Relaxed surfaces of Nb6AlHg (P4/nmm)

Miller indices refer to the conventional cell with roughly a = 3.4 Å, c = 76.8 Å. A slab's termination, or an adsorbate's site, needn't be the most stable one. Unless it was free, the lattice is the bulk crystal's, which may come from another functional.

A (001) slab (6 Al, 6 Hg and 36 Nb atoms), relaxed in r2SCAN:
48
Lattice="3.381 0 0 0 3.381 0 0 0 89.8052" pbc="T T F"
Hg 2.536 2.536 7.077
Hg 0.845 0.845 9.33
Hg 2.536 2.536 11.452
Nb 0.845 0.845 13.26
Nb 2.536 2.536 14.686
Nb 0.845 0.845 16.315
Nb 2.536 2.536 17.959
Nb 0.845 0.845 19.471
Al 2.536 2.536 20.95
Nb 0.845 0.845 22.432
Nb 2.536 2.536 23.945
Nb 0.845 0.845 25.579
Nb 2.536 2.536 27.211
Nb 0.845 0.845 28.73
Al 2.536 2.536 30.207
Nb 0.845 0.845 31.685
Nb 2.536 2.536 33.204
Nb 0.845 0.845 34.835
Nb 2.536 2.536 36.468
Nb 0.845 0.845 37.987
Al 2.536 2.536 39.464
Nb 0.845 0.845 40.938
Nb 2.536 2.536 42.48
Nb 0.845 0.845 44.07
Nb 2.536 2.536 45.735
Nb 0.845 0.845 47.325
Nb 2.536 2.536 48.867
Al 0.845 0.845 50.341
Nb 2.536 2.536 51.818
Nb 0.845 0.845 53.337
Nb 2.536 2.536 54.97
Nb 0.845 0.845 56.601
Nb 2.536 2.536 58.12
Al 0.845 0.845 59.598
Nb 2.536 2.536 61.075
Nb 0.845 0.845 62.595
Nb 2.536 2.536 64.226
Nb 0.845 0.845 65.861
Nb 2.536 2.536 67.373
Al 0.845 0.845 68.855
Nb 2.536 2.536 70.335
Nb 0.845 0.845 71.846
Nb 2.536 2.536 73.49
Nb 0.845 0.845 75.119
Nb 2.536 2.536 76.545
Hg 0.845 0.845 78.353
Hg 2.536 2.536 80.476
Hg 0.845 0.845 82.728

A (111) slab (30 Al, 30 Hg and 180 Nb atoms), relaxed in r2SCAN with the first 88 atoms held:
240
Lattice="4.7814 0 0 2.3907 77.2082 0 0 0 26.6614" pbc="T T F"
Nb 4.781 6.726 11.155
Nb 2.391 8.247 11.202
Nb 4.781 9.878 11.253
Nb 2.391 11.509 11.303
Nb 4.781 13.027 11.35
Al 2.391 14.505 11.396
Nb 4.781 15.982 11.442
Nb 2.391 17.501 11.489
Nb 4.781 19.131 11.54
Nb 2.391 20.763 11.59
Nb 4.781 22.28 11.637
Al 2.391 23.755 11.683
Nb 4.781 25.232 11.729
Nb 2.391 26.745 11.775
Nb 4.781 28.387 11.826
Nb 2.391 30.012 11.877
Nb 4.781 31.446 11.921
Hg 2.391 33.211 11.976
Hg 4.781 35.198 12.037
Hg 2.391 37.31 12.103
Hg 4.781 39.454 12.169
Hg 2.391 41.566 12.235
Hg 4.781 43.553 12.296
Nb 2.391 45.318 12.351
Nb 4.781 46.752 12.395
Nb 2.391 48.377 12.446
Nb 4.781 50.019 12.496
Nb 2.391 51.532 12.543
Al 4.781 53.009 12.589
Nb 2.391 54.484 12.635
Nb 4.781 56.001 12.682
Nb 2.391 57.633 12.732
Nb 4.781 59.263 12.783
Nb 2.391 60.782 12.83
Al 4.781 62.259 12.876
Nb 2.391 63.737 12.921
Nb 4.781 65.255 12.968
Nb 2.391 66.886 13.019
Nb 4.781 68.517 13.069
Nb 2.391 70.038 13.117
Al 4.781 71.514 13.162
Nb 2.391 72.987 13.208
Nb 4.781 74.527 13.256
Nb 2.391 76.119 13.305
Nb 2.391 0.571 13.356
Nb 4.781 2.163 13.406
Nb 2.391 3.703 13.453
Al 4.781 5.176 13.499
Nb 2.391 6.652 13.545
Nb 4.781 8.173 13.592
Nb 2.391 9.804 13.642
Nb 4.781 11.435 13.693
Nb 2.391 12.953 13.74
Al 4.781 14.431 13.786
Nb 2.391 15.908 13.832
Nb 4.781 17.427 13.879
Nb 2.391 19.057 13.929
Nb 4.781 20.689 13.98
Nb 2.391 22.206 14.027
Al 4.781 23.681 14.072
Nb 2.391 25.158 14.118
Nb 4.781 26.671 14.165
Nb 2.391 28.313 14.216
Nb 4.781 29.938 14.266
Nb 2.391 31.372 14.311
Hg 4.781 33.137 14.365
Hg 2.391 35.124 14.427
Hg 4.781 37.236 14.492
Hg 2.391 39.38 14.559
Hg 4.781 41.492 14.624
Hg 2.391 43.479 14.686
Nb 4.781 45.244 14.74
Nb 2.391 46.678 14.785
Nb 4.781 48.303 14.835
Nb 2.391 49.945 14.886
Nb 4.781 51.458 14.933
Al 2.391 52.935 14.979
Nb 4.781 54.41 15.024
Nb 2.391 55.927 15.071
Nb 4.781 57.559 15.122
Nb 2.391 59.189 15.172
Nb 4.781 60.708 15.219
Al 2.391 62.185 15.265
Nb 4.781 63.663 15.311
Nb 2.391 65.181 15.358
Nb 4.781 66.812 15.409
Nb 2.391 68.443 15.459
Nb 4.781 69.964 15.506
Hg 4.781 44.564 6.347
Hg 2.391 42.802 6.71
Hg 4.781 41.022 6.894
Al 4.781 53.229 7.443
Nb 4.781 47.12 7.732
Al 4.781 62.433 7.737
Nb 2.391 45.596 7.782
Nb 4.781 50.27 7.799
Nb 2.391 48.641 7.902
Nb 2.391 51.783 7.883
Nb 2.391 54.65 7.981
Nb 4.781 56.177 7.977
Al 4.781 71.663 8.027
Nb 4.781 59.443 8.08
Nb 2.391 57.805 8.186
Nb 2.391 60.973 8.175
Nb 2.391 63.864 8.268
Nb 4.781 65.396 8.262
Al 4.781 5.356 8.396
Nb 4.781 68.671 8.37
Nb 2.391 67.032 8.471
Nb 2.391 70.206 8.459
Hg 4.781 32.777 8.592
Nb 2.391 73.101 8.578
Nb 4.781 74.678 8.578
Nb 4.781 2.31 8.736
Al 4.781 14.585 8.735
Nb 2.391 0.76 8.807
Nb 2.391 3.874 8.821
Nb 2.391 76.219 8.754
Nb 2.391 6.783 8.884
Nb 4.781 8.309 8.878
Nb 2.391 9.943 9.047
Nb 4.781 11.599 8.985
Al 4.781 23.827 9.029
Nb 2.391 13.099 9.061
Hg 2.391 34.505 9.147
Nb 2.391 16.053 9.155
Nb 4.781 17.554 9.169
Nb 2.391 19.193 9.332
Nb 4.781 20.853 9.276
Nb 2.391 22.342 9.342
Hg 4.781 36.607 9.308
Nb 2.391 25.302 9.433
Nb 4.781 26.768 9.459
Hg 2.391 39.121 9.486
Nb 2.391 28.42 9.596
Nb 4.781 29.977 9.565
Nb 2.391 31.433 9.663
Nb 4.781 45.358 9.697
Hg 4.781 41.537 9.802
Hg 2.391 43.53 9.809
Nb 2.391 46.898 10.072
Nb 4.781 48.542 10.127
Nb 2.391 50.176 10.147
Nb 4.781 51.703 10.093
Nb 4.781 54.553 10.173
Al 2.391 53.118 10.257
Nb 2.391 56.08 10.332
Nb 4.781 57.723 10.369
Nb 2.391 59.369 10.43
Nb 4.781 60.905 10.371
Al 2.391 62.339 10.542
Nb 4.781 63.782 10.46
Nb 2.391 65.314 10.616
Nb 4.781 66.958 10.654
Nb 2.391 68.607 10.716
Nb 4.781 70.146 10.664
Nb 4.781 73.017 10.74
Al 2.391 71.572 10.831
Nb 2.391 74.564 10.908
Nb 4.781 76.188 10.94
Nb 4.781 0.653 10.993
Nb 4.781 3.835 10.995
Nb 2.391 2.277 11.062
Al 2.391 5.274 11.162
Al 2.391 71.416 15.5
Nb 2.391 74.413 15.599
Nb 4.781 0.502 15.722
Nb 4.781 72.855 15.667
Nb 4.781 76.037 15.668
Nb 2.391 2.126 15.753
Al 2.391 5.118 15.83
Nb 4.781 3.673 15.921
Nb 2.391 8.083 15.945
Nb 4.781 6.544 15.997
Nb 4.781 9.732 16.007
Nb 2.391 11.376 16.046
Al 2.391 14.351 16.119
Nb 4.781 12.908 16.201
Nb 2.391 17.321 16.232
Nb 4.781 15.785 16.291
Nb 4.781 18.967 16.292
Nb 2.391 20.61 16.33
Al 2.391 23.572 16.405
Nb 4.781 22.137 16.488
Nb 2.391 26.514 16.514
Nb 4.781 28.148 16.535
Nb 4.781 24.987 16.569
Nb 2.391 29.792 16.59
Hg 2.391 33.16 16.852
Hg 4.781 35.153 16.859
Nb 4.781 31.332 16.965
Nb 2.391 45.257 16.999
Nb 4.781 46.713 17.097
Nb 2.391 48.27 17.065
Hg 2.391 37.569 17.175
Nb 4.781 49.922 17.203
Nb 2.391 51.388 17.228
Nb 2.391 54.348 17.319
Nb 2.391 57.497 17.329
Hg 4.781 40.083 17.353
Nb 4.781 55.837 17.385
Hg 2.391 42.185 17.515
Nb 4.781 59.136 17.493
Nb 2.391 60.637 17.507
Al 4.781 52.863 17.633
Nb 2.391 63.591 17.6
Nb 2.391 66.747 17.614
Nb 4.781 65.091 17.677
Nb 4.781 68.381 17.783
Nb 2.391 69.907 17.777
Nb 2.391 72.816 17.84
Nb 2.391 0.471 17.908
Al 4.781 62.105 17.927
Nb 4.781 74.38 17.925
Nb 2.391 75.93 17.855
Nb 4.781 2.012 18.084
Nb 2.391 3.589 18.083
Hg 4.781 43.913 18.07
Nb 2.391 6.484 18.202
Nb 2.391 9.658 18.191
Nb 4.781 8.019 18.292
Al 4.781 71.334 18.266
Nb 4.781 11.294 18.4
Nb 2.391 12.826 18.393
Nb 2.391 15.717 18.486
Nb 2.391 18.885 18.476
Al 4.781 5.027 18.634
Nb 4.781 17.247 18.582
Nb 4.781 20.513 18.684
Nb 2.391 22.04 18.68
Nb 2.391 24.907 18.778
Nb 2.391 28.049 18.759
Al 4.781 14.257 18.925
Nb 4.781 26.42 18.862
Nb 4.781 29.57 18.929
Nb 2.391 31.094 18.879
Al 4.781 23.461 19.218
Hg 4.781 35.668 19.767
Hg 2.391 33.888 19.952
Hg 4.781 32.126 20.314

A (102) slab (24 Al, 24 Hg and 144 Nb atoms), relaxed in r2SCAN with the first 70 atoms held:
192
Lattice="3.381 0 0 0 77.4669 0 0 0 28.383" pbc="T T F"
Nb 2.536 57.108 11.834
Hg 0.845 38.843 11.93
Nb 0.845 77.335 11.909
Nb 2.536 20.067 11.982
Nb 2.536 60.247 12.109
Nb 0.845 2.99 12.182
Al 2.536 23.049 12.243
Hg 0.845 42.928 12.288
Nb 0.845 5.929 12.44
Nb 2.536 63.192 12.367
Nb 2.536 26.029 12.504
Nb 0.845 46.116 12.567
Nb 2.536 66.331 12.642
Nb 0.845 9.07 12.715
Nb 2.536 29.285 12.789
Nb 0.845 49.372 12.853
Nb 2.536 69.472 12.917
Nb 0.845 12.209 12.99
Hg 2.536 32.473 13.069
Al 0.845 52.352 13.114
Nb 0.845 15.154 13.248
Nb 2.536 72.411 13.174
Hg 2.536 36.558 13.427
Nb 0.845 55.334 13.375
Nb 2.536 75.532 13.448
Nb 0.845 18.293 13.523
Nb 2.536 1.307 13.732
Nb 0.845 58.585 13.66
Nb 0.845 21.431 13.798
Hg 2.536 40.801 13.799
Al 0.845 61.572 13.922
Al 2.536 4.311 13.995
Nb 0.845 24.373 14.056
Nb 2.536 44.54 14.126
Nb 0.845 64.558 14.183
Nb 2.536 7.298 14.257
Nb 0.845 27.518 14.332
Nb 2.536 47.588 14.393
Nb 2.536 10.548 14.542
Nb 0.845 67.808 14.468
Nb 0.845 30.566 14.599
Nb 2.536 50.733 14.669
Al 0.845 70.795 14.73
Al 2.536 13.534 14.803
Hg 0.845 34.305 14.926
Nb 2.536 53.675 14.927
Nb 0.845 73.799 14.993
Nb 2.536 16.521 15.065
Nb 2.536 56.813 15.202
Nb 2.536 19.772 15.35
Hg 0.845 38.548 15.298
Nb 0.845 77.04 15.277
Nb 2.536 59.952 15.477
Nb 0.845 2.694 15.55
Al 2.536 22.754 15.611
Hg 0.845 42.633 15.656
Nb 2.536 62.897 15.735
Nb 0.845 5.634 15.808
Nb 2.536 25.734 15.872
Nb 0.845 45.821 15.935
Nb 2.536 66.035 16.01
Nb 0.845 8.775 16.083
Nb 2.536 28.99 16.158
Nb 0.845 49.077 16.221
Nb 2.536 69.177 16.285
Nb 0.845 11.914 16.358
Hg 2.536 32.178 16.437
Al 0.845 52.057 16.482
Nb 2.536 72.116 16.543
Nb 0.845 14.859 16.616
Hg 0.845 34.808 7.53
Nb 0.845 30.395 7.632
Nb 0.845 27.901 7.799
Nb 2.536 48.359 7.932
Nb 2.536 10.807 8.037
Nb 2.536 44.979 7.999
Nb 2.536 51.552 8.013
Nb 0.845 68.09 7.978
Hg 0.845 37.797 8.159
Al 0.845 71.256 8.249
Al 2.536 13.918 8.279
Nb 2.536 54.159 8.251
Nb 0.845 74.496 8.541
Nb 2.536 17.033 8.567
Nb 2.536 57.402 8.726
Nb 0.845 0.386 8.777
Hg 2.536 32.436 8.806
Nb 2.536 60.681 8.819
Nb 0.845 3.427 8.867
Nb 2.536 20.299 8.859
Al 2.536 23.335 8.937
Hg 0.845 42.7 9.033
Nb 2.536 63.279 9.03
Nb 0.845 6.072 9.087
Nb 2.536 26.291 9.156
Hg 2.536 40.195 9.35
Nb 0.845 46.597 9.29
Nb 2.536 66.431 9.315
Nb 0.845 9.156 9.38
Nb 2.536 29.408 9.514
Nb 0.845 49.818 9.486
Nb 2.536 69.49 9.511
Nb 0.845 12.195 9.586
Nb 0.845 15.428 9.823
Al 0.845 52.701 9.799
Nb 2.536 72.787 9.764
Nb 0.845 55.614 9.977
Nb 2.536 75.921 10.111
Nb 0.845 18.553 10.189
Nb 0.845 58.934 10.263
Nb 2.536 1.717 10.372
Nb 0.845 21.707 10.379
Hg 2.536 36.405 10.436
Nb 2.536 44.707 10.59
Al 0.845 61.84 10.602
Al 2.536 4.6 10.659
Nb 0.845 24.703 10.658
Nb 2.536 7.458 10.833
Nb 0.845 64.717 10.755
Hg 0.845 33.946 10.912
Nb 0.845 27.786 11.064
Nb 0.845 31 11.126
Nb 2.536 47.944 11.093
Nb 0.845 67.992 11.128
Nb 2.536 10.718 11.201
Nb 2.536 51.092 11.32
Al 0.845 71.06 11.267
Al 2.536 13.77 11.353
Nb 2.536 53.98 11.585
Nb 0.845 74.116 11.63
Nb 2.536 16.797 11.704
Hg 2.536 36.248 16.707
Nb 0.845 55.055 16.734
Nb 2.536 75.2 16.825
Nb 0.845 17.967 16.916
Nb 0.845 58.312 17.021
Nb 2.536 0.979 17.09
Nb 0.845 21.087 17.13
Nb 0.845 24.024 17.446
Al 0.845 61.335 17.372
Al 2.536 4.041 17.458
Hg 2.536 40.71 17.508
Nb 0.845 64.386 17.524
Nb 2.536 7.11 17.597
Nb 0.845 27.134 17.636
Nb 2.536 44.065 17.665
Nb 2.536 47.243 17.657
Nb 0.845 67.644 17.889
Nb 2.536 10.384 17.969
Al 2.536 13.258 18.124
Nb 0.845 30.221 18.139
Nb 2.536 50.355 18.083
Al 0.845 70.499 18.066
Nb 2.536 53.414 18.352
Nb 0.845 73.373 18.365
Nb 2.536 16.155 18.474
Nb 2.536 56.554 18.536
Nb 0.845 76.635 18.611
Nb 2.536 19.453 18.738
Al 2.536 22.362 18.9
Hg 0.845 33.228 18.915
Hg 0.845 38.231 18.886
Nb 2.536 59.679 18.905
Nb 0.845 2.307 18.955
Nb 0.845 45.468 19.063
Nb 2.536 62.911 19.14
Nb 0.845 5.609 19.212
Nb 2.536 25.183 19.282
Nb 2.536 28.485 19.252
Nb 0.845 48.676 19.309
Nb 2.536 65.949 19.345
Nb 0.845 8.667 19.41
Nb 2.536 69.026 19.639
Nb 0.845 11.81 19.695
Hg 2.536 35.634 19.693
Al 0.845 51.743 19.744
Hg 0.845 42.631 19.758
Nb 0.845 14.412 19.911
Nb 0.845 54.795 19.877
Nb 2.536 71.661 19.862
Nb 0.845 17.678 20.019
Nb 2.536 74.715 19.953
Nb 2.536 0.596 20.178
Nb 0.845 58.067 20.152
Al 0.845 61.19 20.449
Al 2.536 3.839 20.469
Nb 0.845 20.907 20.463
Hg 2.536 31.107 20.515
Nb 2.536 7.006 20.747
Nb 0.845 23.429 20.681
Nb 0.845 64.299 20.689
Hg 2.536 40.23 20.787

A (112) slab (30 Al, 30 Hg and 180 Nb atoms), relaxed in r2SCAN with the first 102 atoms held:
240
Lattice="4.7814 0 0 0 77.3192 0 0 0 28.457" pbc="T T F"
Nb 2.391 74.383 11.692
Hg 2.391 37.071 11.776
Nb 0 75.972 11.791
Nb 2.391 0.312 11.894
Hg 0 39.213 11.909
Nb 0 1.901 11.992
Hg 2.391 41.322 12.039
Nb 2.391 3.439 12.087
Al 0 4.91 12.179
Hg 0 43.306 12.162
Nb 2.391 6.384 12.27
Nb 2.391 45.068 12.271
Nb 0 7.903 12.364
Nb 0 46.5 12.36
Nb 2.391 9.531 12.465
Nb 2.391 48.123 12.461
Nb 0 11.159 12.566
Nb 0 49.762 12.562
Nb 2.391 12.676 12.66
Nb 2.391 51.273 12.656
Al 0 52.748 12.747
Al 0 14.152 12.751
Nb 2.391 15.626 12.843
Nb 2.391 54.221 12.839
Nb 0 17.143 12.937
Nb 0 55.735 12.932
Nb 2.391 18.771 13.037
Nb 2.391 57.365 13.033
Nb 0 20.401 13.138
Nb 0 58.993 13.134
Nb 2.391 21.916 13.232
Nb 2.391 60.51 13.228
Al 0 23.389 13.324
Al 0 61.985 13.32
Nb 2.391 24.863 13.415
Nb 2.391 63.46 13.411
Nb 0 26.374 13.509
Nb 0 64.977 13.505
Nb 2.391 28.014 13.61
Nb 2.391 66.605 13.606
Nb 0 29.636 13.711
Nb 0 68.234 13.707
Nb 2.391 31.068 13.799
Nb 2.391 69.752 13.801
Hg 0 32.831 13.909
Al 0 71.226 13.892
Hg 2.391 34.814 14.031
Nb 2.391 72.698 13.983
Nb 0 74.235 14.079
Hg 0 36.923 14.162
Nb 2.391 75.825 14.177
Nb 0 0.164 14.28
Hg 2.391 39.065 14.295
Nb 2.391 1.753 14.378
Hg 0 41.174 14.426
Nb 0 3.291 14.474
Hg 2.391 43.158 14.548
Al 2.391 4.762 14.565
Nb 0 6.236 14.656
Nb 0 44.92 14.658
Nb 2.391 46.352 14.746
Nb 2.391 7.755 14.75
Nb 0 47.975 14.847
Nb 0 9.383 14.851
Nb 2.391 49.614 14.948
Nb 2.391 11.012 14.952
Nb 0 12.528 15.046
Nb 0 51.125 15.042
Al 2.391 14.004 15.137
Al 2.391 52.6 15.133
Nb 0 15.478 15.229
Nb 0 54.073 15.225
Nb 2.391 16.996 15.323
Nb 2.391 55.588 15.319
Nb 0 18.623 15.424
Nb 0 57.217 15.42
Nb 2.391 20.253 15.525
Nb 2.391 58.845 15.52
Nb 0 21.768 15.618
Nb 0 60.362 15.614
Al 2.391 23.241 15.71
Al 2.391 61.837 15.706
Nb 0 24.715 15.801
Nb 0 63.313 15.797
Nb 2.391 26.226 15.895
Nb 2.391 64.829 15.891
Nb 0 27.866 15.996
Nb 0 66.457 15.992
Nb 2.391 29.489 16.097
Nb 2.391 68.086 16.093
Nb 0 30.92 16.185
Nb 0 69.605 16.187
Hg 2.391 32.683 16.295
Al 2.391 71.078 16.278
Hg 0 34.667 16.418
Nb 0 72.55 16.369
Hg 2.391 36.776 16.548
Nb 2.391 74.088 16.465
Nb 0 75.677 16.563
Nb 2.391 0.016 16.666
Hg 0 38.917 16.681
Nb 0 1.605 16.764
Hg 0 43.942 6.973
Al 0 53.152 7.614
Nb 0 47.058 7.732
Nb 2.391 45.567 7.786
Nb 2.391 48.555 7.912
Nb 0 50.201 7.863
Nb 2.391 51.689 7.995
Nb 2.391 54.56 8.189
Nb 0 56.071 8.238
Al 0 62.325 8.19
Nb 0 59.329 8.435
Nb 2.391 57.691 8.493
Nb 2.391 60.851 8.58
Nb 2.391 63.738 8.764
Nb 0 65.268 8.807
Al 0 71.538 8.758
Nb 0 68.539 9.016
Nb 2.391 66.898 9.067
Hg 0 41.445 9.237
Nb 2.391 70.07 9.151
Hg 2.391 35.151 9.308
Hg 0 37.206 9.322
Nb 2.391 72.956 9.344
Hg 2.391 39.409 9.362
Nb 0 74.534 9.379
Al 2.391 5.076 9.522
Nb 0 45.219 9.648
Nb 2.391 76.071 9.581
Nb 0 0.482 9.682
Nb 2.391 2.041 9.696
Hg 2.391 43.367 9.703
Nb 0 3.575 9.817
Nb 0 6.526 9.983
Nb 2.391 8.03 10.05
Al 2.391 14.314 10.093
Hg 2.391 32.287 10.081
Nb 2.391 46.762 10.051
Nb 0 48.384 10.14
Nb 2.391 50.011 10.211
Nb 0 51.534 10.213
Nb 0 9.663 10.261
Nb 2.391 11.322 10.251
Nb 0 12.817 10.374
Al 2.391 52.941 10.414
Nb 0 54.377 10.383
Nb 0 15.768 10.558
Nb 2.391 17.267 10.618
Nb 2.391 55.896 10.588
Al 2.391 23.543 10.679
Nb 0 57.536 10.676
Nb 0 18.901 10.833
Nb 2.391 20.562 10.827
Nb 2.391 59.178 10.785
Nb 0 60.713 10.775
Nb 0 22.046 10.942
Al 2.391 62.141 10.989
Nb 0 63.586 10.954
Nb 0 25.013 11.119
Hg 0 34.102 11.127
Nb 2.391 26.476 11.194
Nb 2.391 65.111 11.156
Nb 0 66.754 11.245
Nb 0 28.111 11.374
Nb 2.391 29.689 11.39
Nb 2.391 68.401 11.358
Nb 0 69.946 11.351
Nb 0 31.122 11.541
Nb 0 72.823 11.51
Al 2.391 71.369 11.561
Nb 2.391 3.166 16.947
Al 0 4.62 16.896
Nb 2.391 44.866 16.916
Nb 2.391 6.043 17.106
Nb 0 7.587 17.099
Nb 0 46.3 17.067
Nb 2.391 47.877 17.083
Nb 2.391 9.235 17.212
Nb 0 10.877 17.301
Hg 2.391 41.886 17.329
Nb 0 49.512 17.263
Nb 2.391 50.976 17.338
Nb 2.391 12.403 17.503
Al 0 13.848 17.468
Nb 2.391 53.943 17.515
Nb 0 55.427 17.63
Nb 2.391 57.087 17.624
Nb 2.391 15.275 17.682
Nb 0 16.811 17.672
Nb 2.391 18.452 17.781
Al 0 52.446 17.778
Nb 0 58.721 17.839
Nb 0 20.093 17.869
Nb 2.391 60.22 17.899
Al 0 23.047 18.043
Nb 2.391 21.611 18.074
Nb 2.391 63.172 18.083
Nb 2.391 24.454 18.244
Nb 0 25.978 18.246
Nb 0 64.667 18.206
Nb 2.391 66.325 18.196
Nb 2.391 27.604 18.317
Nb 0 29.227 18.406
Hg 0 43.701 18.376
Al 0 61.675 18.364
Nb 0 67.958 18.407
Nb 2.391 69.463 18.474
Nb 2.391 72.413 18.64
Nb 2.391 30.769 18.809
Hg 0 32.622 18.754
Nb 0 73.948 18.761
Nb 2.391 75.506 18.775
Al 0 70.913 18.935
Nb 0 77.237 18.876
Nb 2.391 1.455 19.078
Nb 0 3.032 19.113
Hg 0 36.58 19.095
Hg 2.391 38.782 19.135
Hg 0 40.837 19.149
Hg 2.391 34.544 19.22
Nb 0 5.918 19.306
Nb 2.391 7.45 19.441
Nb 0 9.09 19.39
Al 2.391 4.451 19.699
Nb 2.391 10.72 19.65
Nb 0 12.251 19.693
Nb 0 15.138 19.877
Nb 2.391 16.659 20.022
Nb 0 18.297 19.964
Nb 2.391 19.918 20.219
Al 2.391 13.664 20.267
Nb 0 21.429 20.267
Nb 0 24.3 20.462
Nb 0 27.434 20.544
Nb 2.391 25.787 20.594
Nb 2.391 28.93 20.725
Nb 0 30.421 20.671
Al 2.391 22.836 20.843
Hg 2.391 32.047 21.484
